Relaxed surfaces of Co3Pd (P63/mmc)

Miller indices refer to the conventional cell with roughly a = 5.2 Å, c = 4.1 Å. A slab's termination, or an adsorbate's site, needn't be the most stable one. Unless it was free, the lattice is the bulk crystal's, which may come from another functional.

A (10-10) slab (18 Co and 6 Pd atoms, net moment 36.8 μB), relaxed in r2SCAN:
24
Lattice="4.1059 0 0 0 5.1722 0 0 0 26.2247" pbc="T T F"
Pd 1.026 2.586 7.079
Co 1.026 0 7.318
Co 3.079 1.196 7.924
Co 3.079 3.976 7.924
Co 1.026 1.232 9.318
Co 1.026 3.941 9.318
Co 3.079 0 10.031
Pd 3.079 2.586 10.13
Pd 1.026 0 11.603
Co 1.026 2.586 11.713
Co 3.079 1.365 12.413
Co 3.079 3.807 12.413
Co 1.026 1.365 13.812
Co 1.026 3.807 13.812
Co 3.079 2.586 14.511
Pd 3.079 0 14.621
Pd 1.026 2.586 16.094
Co 1.026 0 16.194
Co 3.079 1.232 16.906
Co 3.079 3.941 16.906
Co 1.026 1.196 18.3
Co 1.026 3.976 18.3
Co 3.079 0 18.907
Pd 3.079 2.586 19.145

A (0001) slab (18 Co and 6 Pd atoms, net moment 35.9 μB), relaxed in r2SCAN:
24
Lattice="5.1722 0 0 -2.5861 4.4793 0 0 0 24.5447" pbc="T T F"
Pd 0 2.986 7.024
Co 1.252 0.723 7.221
Co 3.92 0.723 7.221
Co 2.586 3.034 7.221
Co 0 1.426 9.152
Pd 2.586 1.493 9.241
Co -1.351 3.766 9.152
Co 1.351 3.766 9.152
Co 1.205 0.695 11.249
Co 3.968 0.695 11.249
Pd 0 2.986 11.238
Co 2.586 3.088 11.249
Co 0 1.391 13.296
Pd 2.586 1.493 13.307
Co -1.382 3.784 13.296
Co 1.382 3.784 13.296
Pd 0 2.986 15.304
Co 1.235 0.713 15.393
Co 3.937 0.713 15.393
Co 2.586 3.053 15.393
Co 0 1.446 17.324
Co -1.334 3.756 17.324
Co 1.334 3.756 17.324
Pd 2.586 1.493 17.521

A (20-21) slab (36 Co and 12 Pd atoms, net moment 73.4 μB), relaxed in r2SCAN:
48
Lattice="5.1722 0 0 2.5861 9.354 0 0 0 24.5955" pbc="T T F"
Pd 5.173 0.447 7.076
Co 2.587 0.585 7.307
Co 3.795 5.129 7.336
Co 6.552 5.129 7.336
Pd 5.174 7.365 7.376
Co 1.33 2.643 7.589
Co 3.846 2.643 7.59
Co 2.588 7.254 7.671
Co 2.588 4.146 9.121
Pd 5.174 4.088 9.207
Co 3.829 8.78 9.151
Co 6.517 8.78 9.151
Co 3.859 6.313 9.434
Co 6.489 6.314 9.434
Co 5.174 1.505 9.53
Pd 2.587 1.623 9.599
Co 2.587 7.787 11.038
Pd 5.173 7.765 11.142
Co 1.204 3.036 11.22
Co 3.969 3.036 11.22
Co 1.199 0.553 11.456
Co 3.974 0.554 11.456
Pd 2.586 5.238 11.456
Co 5.172 5.195 11.535
Pd 2.587 1.971 13.14
Co 5.173 2.014 13.06
Co 3.973 6.656 13.139
Co 6.37 6.655 13.14
Co 1.204 4.173 13.375
Co 3.968 4.173 13.375
Pd 2.585 8.798 13.453
Co 5.172 8.776 13.557
Pd 2.585 5.586 14.996
Co 5.171 5.704 15.065
Co 1.314 0.896 15.161
Co 3.856 0.895 15.162
Pd 5.171 3.121 15.389
Co 3.929 7.783 15.445
Co 6.413 7.783 15.445
Co 2.585 3.063 15.475
Co 5.171 9.309 16.924
Co 1.326 4.566 17.006
Co 3.843 4.566 17.006
Pd 2.584 9.198 17.22
Co 1.377 2.08 17.259
Co 3.792 2.08 17.259
Co 2.586 6.624 17.289
Pd 5.172 6.762 17.519

A (10-11) slab (24 Co and 8 Pd atoms, net moment 49.1 μB), relaxed in r2SCAN:
32
Lattice="5.1722 0 0 2.5861 6.0763 0 0 0 25.8219" pbc="T T F"
Co 3.853 5.95 7.293
Co 6.491 5.95 7.293
Pd 2.586 1.958 8.031
Co 5.172 1.625 8.274
Pd 5.172 4.116 8.42
Co 2.586 4.445 8.618
Co 1.331 0.148 9.607
Co 3.841 0.148 9.607
Co 1.235 2.604 10.164
Co 3.937 2.604 10.164
Co 5.172 4.5 11.143
Pd 2.586 4.595 11.157
Co 5.172 1.058 11.535
Pd 2.586 1.001 11.709
Co 3.969 2.972 12.627
Co 6.375 2.972 12.627
Co 3.969 5.351 13.195
Co 6.375 5.351 13.195
Pd 5.172 1.245 14.113
Co 2.586 1.188 14.287
Pd 2.586 3.728 14.665
Co 5.172 3.823 14.679
Co 3.937 5.719 15.657
Co 6.408 5.719 15.657
Co 1.255 2.098 16.215
Co 3.917 2.098 16.215
Co 2.586 3.878 17.204
Pd 5.172 4.207 17.402
Co 2.586 0.622 17.548
Pd 5.172 0.289 17.791
Co 1.319 2.373 18.529
Co 3.853 2.373 18.529

A (30-31) slab (48 Co and 16 Pd atoms, net moment 97.9 μB), relaxed in r2SCAN:
64
Lattice="5.1722 0 0 2.5861 13.1068 0 0 0 24.8039" pbc="T T F"
Pd 5.172 10.731 7.074
Co 3.801 8.503 7.281
Co 6.543 8.503 7.281
Co 2.586 10.652 7.309
Pd 5.172 3.818 7.722
Co 2.586 3.977 7.917
Co 1.331 6.069 7.883
Co 3.841 6.069 7.883
Pd 2.586 1.443 8.393
Co 3.772 12.36 8.579
Co 6.573 12.36 8.579
Co 5.172 1.382 8.679
Co 2.586 7.781 9.188
Co 3.835 9.968 9.192
Co 6.509 9.968 9.192
Pd 5.172 7.733 9.278
Co 1.248 3.114 9.926
Co 3.924 3.114 9.926
Co 5.172 5.226 9.972
Pd 2.586 5.357 10.022
Co 1.246 0.729 10.58
Co 3.926 0.729 10.58
Co 2.586 11.663 10.565
Pd 5.172 11.641 10.65
Pd 2.586 9.207 11.342
Co 3.967 6.997 11.418
Co 6.377 6.997 11.418
Co 5.172 9.17 11.42
Co 5.172 2.415 11.937
Co 1.2 4.57 12.012
Co 3.972 4.57 12.012
Pd 2.586 2.383 12.063
Pd 2.586 13.051 12.741
Co 3.972 10.864 12.792
Co 6.372 10.864 12.792
Co 5.172 13.02 12.867
Co 5.172 6.265 13.384
Co 3.967 8.438 13.386
Co 6.377 8.438 13.386
Pd 2.586 6.228 13.462
Co 1.34 1.599 14.224
Co 3.832 1.599 14.224
Co 2.586 3.771 14.239
Pd 5.172 3.793 14.154
Pd 2.586 10.078 14.782
Co 5.172 10.209 14.832
Co 3.924 12.32 14.878
Co 6.42 12.32 14.878
Pd 5.172 7.701 15.526
Co 1.337 5.467 15.612
Co 3.835 5.467 15.612
Co 2.586 7.654 15.616
Co 2.586 0.946 16.125
Co 1.401 3.074 16.225
Co 3.772 3.074 16.225
Pd 5.172 0.885 16.411
Co 3.841 9.366 16.921
Co 6.503 9.366 16.921
Co 2.586 11.458 16.887
Pd 5.172 11.617 17.081
Co 2.586 4.783 17.495
Co 1.371 6.932 17.523
Co 3.801 6.932 17.523
Pd 5.172 4.703 17.73
